Relaxed structures from a DFT study of SiCl2SiCl3 adsorbed on Si-terminated TaSi2(10-12)

They can include metastable forms and reference structures, such as a clean host or a free molecule. Learned potentials proposed many of the starting structures, and made any amorphous part.

A slab (Cl5Si62Ta27), relaxed in rev-vdW-DF2 with the first 45 atoms held:
94
Lattice="14.3049 0 0 -4.6427 10.6756 0 0 0 25" pbc="T T F"
Si 10.787 1.638 6
Si 6.519 2.264 6.038
Si -0.298 5.197 6
Si 9.74 5.822 6.038
Si 2.923 8.755 6
Si -1.344 9.381 6.038
Si 13.721 0.529 6.488
Si 2.636 4.087 6.488
Si 5.857 7.646 6.488
Ta 8.317 0.564 6.88
Si 4.068 1.101 6.86
Ta 11.538 4.123 6.88
Si 7.289 4.66 6.86
Ta 0.454 7.681 6.88
Si 10.509 8.218 6.86
Ta 0.257 3.004 7.31
Ta 3.478 6.563 7.31
Ta 6.698 10.121 7.31
Ta 1.67 0.107 7.74
Ta 4.891 3.665 7.74
Ta 8.112 7.224 7.74
Si 9.069 3.049 7.759
Si -2.015 6.607 7.759
Si 1.205 10.166 7.759
Si 12.182 1.921 8.132
Si 1.098 5.48 8.132
Si 4.319 9.038 8.132
Si 6.761 2.045 8.581
Si 2.493 2.671 8.62
Si 9.981 5.604 8.581
Si 5.714 6.229 8.62
Si -1.103 9.162 8.581
Si 8.935 9.788 8.62
Si 9.695 0.936 9.069
Si -1.389 4.494 9.069
Si 1.831 8.053 9.069
Si 0.042 1.508 9.442
Si 3.263 5.067 9.442
Si 6.483 8.625 9.442
Ta 4.291 0.971 9.461
Ta 7.512 4.53 9.461
Ta 10.733 8.088 9.461
Ta 10.536 3.411 9.891
Ta -0.548 6.97 9.891
Ta 2.672 10.528 9.891
Ta 11.947 0.519 10.306
Si 5.049 3.439 10.332
Ta 0.864 4.079 10.301
Si 8.271 7.005 10.312
Ta 4.084 7.641 10.298
Si -2.819 10.562 10.309
Si 8.182 2.314 10.733
Si 11.403 5.885 10.693
Si 0.317 9.445 10.696
Si 2.696 2.457 11.232
Si 12.779 3.087 11.173
Si 5.889 5.989 11.22
Si 1.687 6.649 11.174
Si 4.902 10.215 11.186
Si 9.148 9.58 11.254
Si 5.672 1.366 11.72
Si 8.89 4.909 11.693
Si -2.214 8.484 11.713
Ta 0.29 1.412 12.022
Ta 3.485 4.974 12.015
Ta 6.72 8.536 12.007
Si 10.421 1.912 12.225
Si -0.671 5.483 12.209
Si 2.547 9.033 12.202
Ta 3.326 0.24 12.38
Ta 9.777 7.353 12.385
Ta 6.553 3.805 12.484
Ta 11.147 4.48 12.841
Ta 0.046 8.03 12.837
Si 12.229 0.266 12.949
Ta 7.921 0.91 12.937
Si 1.134 3.825 12.946
Si 4.339 7.339 12.945
Si 7.375 6.303 13.139
Si 4.133 2.674 13.227
Si -3.717 9.789 13.246
Si 12.771 2.645 13.578
Si 8.925 3.355 13.581
Si 1.671 6.205 13.58
Si -2.212 6.873 13.616
Si 4.903 9.681 13.567
Si 0.972 10.39 13.578
Si 6.301 4.263 15.065
Cl 8.113 1.154 15.786
Cl 4.509 5.045 15.904
Cl 7.737 5.54 16.053
Si 6.555 2.427 16.56
Cl 4.893 1.208 16.701
Cl 7.181 2.844 18.471

A slab (Cl5Si62Ta27), relaxed in rev-vdW-DF2 with the first 45 atoms held:
94
Lattice="14.3049 0 0 -4.6427 10.6756 0 0 0 25" pbc="T T F"
Si 10.787 1.638 6
Si 6.519 2.264 6.038
Si -0.298 5.197 6
Si 9.74 5.822 6.038
Si 2.923 8.755 6
Si -1.344 9.381 6.038
Si 13.721 0.529 6.488
Si 2.636 4.087 6.488
Si 5.857 7.646 6.488
Ta 8.317 0.564 6.88
Si 4.068 1.101 6.86
Ta 11.538 4.123 6.88
Si 7.289 4.66 6.86
Ta 0.454 7.681 6.88
Si 10.509 8.218 6.86
Ta 0.257 3.004 7.31
Ta 3.478 6.563 7.31
Ta 6.698 10.121 7.31
Ta 1.67 0.107 7.74
Ta 4.891 3.665 7.74
Ta 8.112 7.224 7.74
Si 9.069 3.049 7.759
Si -2.015 6.607 7.759
Si 1.205 10.166 7.759
Si 12.182 1.921 8.132
Si 1.098 5.48 8.132
Si 4.319 9.038 8.132
Si 6.761 2.045 8.581
Si 2.493 2.671 8.62
Si 9.981 5.604 8.581
Si 5.714 6.229 8.62
Si -1.103 9.162 8.581
Si 8.935 9.788 8.62
Si 9.695 0.936 9.069
Si -1.389 4.494 9.069
Si 1.831 8.053 9.069
Si 0.042 1.508 9.442
Si 3.263 5.067 9.442
Si 6.483 8.625 9.442
Ta 4.291 0.971 9.461
Ta 7.512 4.53 9.461
Ta 10.733 8.088 9.461
Ta 10.536 3.411 9.891
Ta -0.548 6.97 9.891
Ta 2.672 10.528 9.891
Ta 11.95 0.516 10.301
Si 5.046 3.448 10.309
Ta 0.864 4.073 10.299
Si 8.275 7.002 10.309
Ta 4.089 7.635 10.309
Si -2.821 10.558 10.312
Si 8.179 2.337 10.703
Si 11.398 5.884 10.695
Si 0.314 9.442 10.697
Si 4.92 10.196 11.133
Si 2.704 2.462 11.246
Si 12.778 3.081 11.169
Si 1.692 6.633 11.177
Si 5.921 6.023 11.265
Si 9.147 9.58 11.262
Si 5.665 1.377 11.699
Si 8.873 4.926 11.703
Si -2.217 8.479 11.718
Ta 0.289 1.409 12.028
Ta 3.511 4.965 12.026
Ta 6.735 8.523 12.021
Si 10.407 1.927 12.215
Si -0.68 5.477 12.211
Si 2.546 9.016 12.206
Ta 3.326 0.24 12.386
Ta 6.546 3.798 12.38
Ta 9.767 7.35 12.387
Ta 11.129 4.473 12.835
Ta 0.045 8.01 12.832
Si 12.207 0.28 12.939
Ta 7.934 0.901 12.883
Si 1.138 3.814 12.941
Si 4.342 7.376 12.96
Si 4.139 2.667 13.233
Si 7.381 6.22 13.244
Si -3.712 9.78 13.248
Si 4.976 9.766 13.521
Si 0.974 10.393 13.524
Si 12.787 2.675 13.574
Si 8.868 3.325 13.621
Si 1.67 6.185 13.586
Si -2.221 6.869 13.62
Si 7.557 0.712 15.479
Cl 2.125 9.543 16.244
Cl 5.89 9.564 16.297
Cl 6.402 2.189 16.432
Cl 10.773 2.203 16.561
Si 9.47 0.626 16.868
Cl 9.124 0.455 18.883

A slab (Cl5Si62Ta27), relaxed in rev-vdW-DF2 with the first 45 atoms held:
94
Lattice="14.3049 0 0 -4.6427 10.6756 0 0 0 25" pbc="T T F"
Si 10.787 1.638 6
Si 6.519 2.264 6.038
Si -0.298 5.197 6
Si 9.74 5.822 6.038
Si 2.923 8.755 6
Si -1.344 9.381 6.038
Si 13.721 0.529 6.488
Si 2.636 4.087 6.488
Si 5.857 7.646 6.488
Ta 8.317 0.564 6.88
Si 4.068 1.101 6.86
Ta 11.538 4.123 6.88
Si 7.289 4.66 6.86
Ta 0.454 7.681 6.88
Si 10.509 8.218 6.86
Ta 0.257 3.004 7.31
Ta 3.478 6.563 7.31
Ta 6.698 10.121 7.31
Ta 1.67 0.107 7.74
Ta 4.891 3.665 7.74
Ta 8.112 7.224 7.74
Si 9.069 3.049 7.759
Si -2.015 6.607 7.759
Si 1.205 10.166 7.759
Si 12.182 1.921 8.132
Si 1.098 5.48 8.132
Si 4.319 9.038 8.132
Si 6.761 2.045 8.581
Si 2.493 2.671 8.62
Si 9.981 5.604 8.581
Si 5.714 6.229 8.62
Si -1.103 9.162 8.581
Si 8.935 9.788 8.62
Si 9.695 0.936 9.069
Si -1.389 4.494 9.069
Si 1.831 8.053 9.069
Si 0.042 1.508 9.442
Si 3.263 5.067 9.442
Si 6.483 8.625 9.442
Ta 4.291 0.971 9.461
Ta 7.512 4.53 9.461
Ta 10.733 8.088 9.461
Ta 10.536 3.411 9.891
Ta -0.548 6.97 9.891
Ta 2.672 10.528 9.891
Ta 11.947 0.514 10.301
Si 5.051 3.445 10.312
Ta 0.868 4.077 10.309
Si 8.263 6.999 10.314
Ta 4.088 7.634 10.3
Si -2.816 10.56 10.313
Si 8.177 2.325 10.697
Si 11.396 5.884 10.698
Si 0.317 9.455 10.7
Si 1.706 6.655 11.131
Si 12.774 3.077 11.179
Si 9.141 9.574 11.243
Si 4.913 10.202 11.178
Si 2.702 2.458 11.255
Si 5.926 6.021 11.263
Si 5.653 1.368 11.702
Si 8.87 4.919 11.718
Si -2.208 8.484 11.718
Ta 0.285 1.401 12.024
Ta 3.511 4.964 12.026
Ta 6.728 8.527 12.026
Si 10.402 1.922 12.212
Si -0.685 5.464 12.2
Si 2.544 9.042 12.214
Ta 3.327 0.236 12.388
Ta 6.549 3.791 12.388
Ta 9.767 7.352 12.385
Ta 7.909 0.917 12.843
Ta 11.134 4.462 12.84
Si 12.216 0.253 12.945
Si 4.35 7.389 12.941
Ta 0.068 8.027 12.878
Si 1.112 3.771 12.955
Si 4.158 2.669 13.237
Si 7.375 6.222 13.247
Si -3.74 9.782 13.232
Si 1.657 6.119 13.478
Si 12.741 2.62 13.587
Si 8.865 3.315 13.623
Si -2.233 6.841 13.578
Si 4.901 9.769 13.585
Si 1.012 10.44 13.615
Si 0.313 7.813 15.484
Cl 3.129 0.208 16.323
Cl 0.13 5.847 16.294
Cl 2.142 8.487 16.314
Cl -3.084 7.976 16.752
Si -1.237 8.908 16.904
Cl -0.693 8.909 18.884

A slab (Cl5Si62Ta27), relaxed in rev-vdW-DF2 with the first 45 atoms held:
94
Lattice="14.3049 0 0 -4.6427 10.6756 0 0 0 25" pbc="T T F"
Si 10.787 1.638 6
Si 6.519 2.264 6.038
Si -0.298 5.197 6
Si 9.74 5.822 6.038
Si 2.923 8.755 6
Si -1.344 9.381 6.038
Si 13.721 0.529 6.488
Si 2.636 4.087 6.488
Si 5.857 7.646 6.488
Ta 8.317 0.564 6.88
Si 4.068 1.101 6.86
Ta 11.538 4.123 6.88
Si 7.289 4.66 6.86
Ta 0.454 7.681 6.88
Si 10.509 8.218 6.86
Ta 0.257 3.004 7.31
Ta 3.478 6.563 7.31
Ta 6.698 10.121 7.31
Ta 1.67 0.107 7.74
Ta 4.891 3.665 7.74
Ta 8.112 7.224 7.74
Si 9.069 3.049 7.759
Si -2.015 6.607 7.759
Si 1.205 10.166 7.759
Si 12.182 1.921 8.132
Si 1.098 5.48 8.132
Si 4.319 9.038 8.132
Si 6.761 2.045 8.581
Si 2.493 2.671 8.62
Si 9.981 5.604 8.581
Si 5.714 6.229 8.62
Si -1.103 9.162 8.581
Si 8.935 9.788 8.62
Si 9.695 0.936 9.069
Si -1.389 4.494 9.069
Si 1.831 8.053 9.069
Si 0.042 1.508 9.442
Si 3.263 5.067 9.442
Si 6.483 8.625 9.442
Ta 4.291 0.971 9.461
Ta 7.512 4.53 9.461
Ta 10.733 8.088 9.461
Ta 10.536 3.411 9.891
Ta -0.548 6.97 9.891
Ta 2.672 10.528 9.891
Ta 11.952 0.518 10.304
Si 5.045 3.445 10.31
Ta 0.864 4.073 10.301
Si 8.274 7.008 10.31
Ta 4.087 7.637 10.303
Si -2.818 10.559 10.314
Si 8.182 2.332 10.708
Si 11.399 5.884 10.695
Si 0.315 9.442 10.697
Si 4.922 10.201 11.138
Si 12.777 3.086 11.179
Si 1.691 6.637 11.175
Si 2.704 2.46 11.25
Si 5.918 6.025 11.261
Si 9.148 9.582 11.261
Si 5.668 1.371 11.713
Si 8.878 4.937 11.687
Si -2.214 8.48 11.716
Ta 0.288 1.412 12.028
Ta 3.51 4.965 12.023
Ta 6.734 8.524 12.024
Si 10.409 1.931 12.218
Si -0.679 5.483 12.211
Si 2.539 9.024 12.212
Ta 3.334 0.236 12.388
Ta 6.549 3.804 12.378
Ta 9.77 7.354 12.386
Ta 11.131 4.481 12.84
Ta 0.05 8.023 12.835
Si 12.212 0.28 12.945
Ta 7.945 0.912 12.9
Si 1.137 3.812 12.943
Si 4.339 7.373 12.941
Si 4.142 2.669 13.236
Si 7.383 6.222 13.24
Si -3.711 9.783 13.246
Si 4.973 9.753 13.523
Si 12.769 2.662 13.587
Si 8.868 3.35 13.601
Si 1.666 6.184 13.579
Si -2.218 6.875 13.622
Si 0.99 10.418 13.577
Si 8.018 1.166 15.512
Cl 5.151 8.823 16.344
Cl 9.791 1.994 16.373
Cl 6.467 2.266 16.422
Cl 1.821 8.635 16.494
Si 3.416 9.907 16.864
Cl 3.518 10.227 18.886

A slab (Cl5Si62Ta27), relaxed in rev-vdW-DF2 with the first 45 atoms held:
94
Lattice="14.3049 0 0 -4.6427 10.6756 0 0 0 25" pbc="T T F"
Si 10.787 1.638 6
Si 6.519 2.264 6.038
Si -0.298 5.197 6
Si 9.74 5.822 6.038
Si 2.923 8.755 6
Si -1.344 9.381 6.038
Si 13.721 0.529 6.488
Si 2.636 4.087 6.488
Si 5.857 7.646 6.488
Ta 8.317 0.564 6.88
Si 4.068 1.101 6.86
Ta 11.538 4.123 6.88
Si 7.289 4.66 6.86
Ta 0.454 7.681 6.88
Si 10.509 8.218 6.86
Ta 0.257 3.004 7.31
Ta 3.478 6.563 7.31
Ta 6.698 10.121 7.31
Ta 1.67 0.107 7.74
Ta 4.891 3.665 7.74
Ta 8.112 7.224 7.74
Si 9.069 3.049 7.759
Si -2.015 6.607 7.759
Si 1.205 10.166 7.759
Si 12.182 1.921 8.132
Si 1.098 5.48 8.132
Si 4.319 9.038 8.132
Si 6.761 2.045 8.581
Si 2.493 2.671 8.62
Si 9.981 5.604 8.581
Si 5.714 6.229 8.62
Si -1.103 9.162 8.581
Si 8.935 9.788 8.62
Si 9.695 0.936 9.069
Si -1.389 4.494 9.069
Si 1.831 8.053 9.069
Si 0.042 1.508 9.442
Si 3.263 5.067 9.442
Si 6.483 8.625 9.442
Ta 4.291 0.971 9.461
Ta 7.512 4.53 9.461
Ta 10.733 8.088 9.461
Ta 10.536 3.411 9.891
Ta -0.548 6.97 9.891
Ta 2.672 10.528 9.891
Ta 11.948 0.521 10.301
Si 5.05 3.447 10.312
Ta 0.863 4.082 10.298
Si 8.265 7.003 10.309
Ta 4.083 7.636 10.306
Si -2.815 10.557 10.331
Si 8.182 2.327 10.693
Si 11.401 5.887 10.696
Si 0.319 9.431 10.732
Si 2.668 2.43 11.219
Si 12.771 3.09 11.174
Si 1.681 6.657 11.186
Si 9.137 9.573 11.231
Si 4.915 10.204 11.173
Si 5.927 6.022 11.255
Si 5.67 1.351 11.691
Si 8.871 4.925 11.712
Si -2.191 8.483 11.72
Ta 0.264 1.416 12.015
Ta 3.499 4.977 12.006
Ta 6.731 8.529 12.022
Si 10.413 1.925 12.209
Si -0.674 5.474 12.202
Si 2.557 9.03 12.226
Ta 6.556 3.795 12.385
Ta 9.768 7.357 12.38
Ta 3.332 0.247 12.483
Ta 7.926 0.922 12.842
Ta 11.131 4.471 12.837
Si 12.218 0.265 12.946
Si 1.12 3.779 12.947
Si 4.364 7.383 12.95
Ta 0.058 8.027 12.936
Si 4.154 2.745 13.14
Si 7.368 6.23 13.246
Si -3.73 9.789 13.227
Si 12.754 2.645 13.58
Si 8.872 3.315 13.615
Si 1.683 6.122 13.566
Si -2.248 6.833 13.578
Si 4.909 9.764 13.578
Si 1.06 10.476 13.581
Si 3.071 0.702 15.061
Cl 0.258 8.272 15.781
Cl 1.267 1.458 15.901
Cl 4.484 2.005 16.048
Si -1.297 9.546 16.557
Cl -2.953 8.319 16.705
Cl -0.664 9.965 18.466
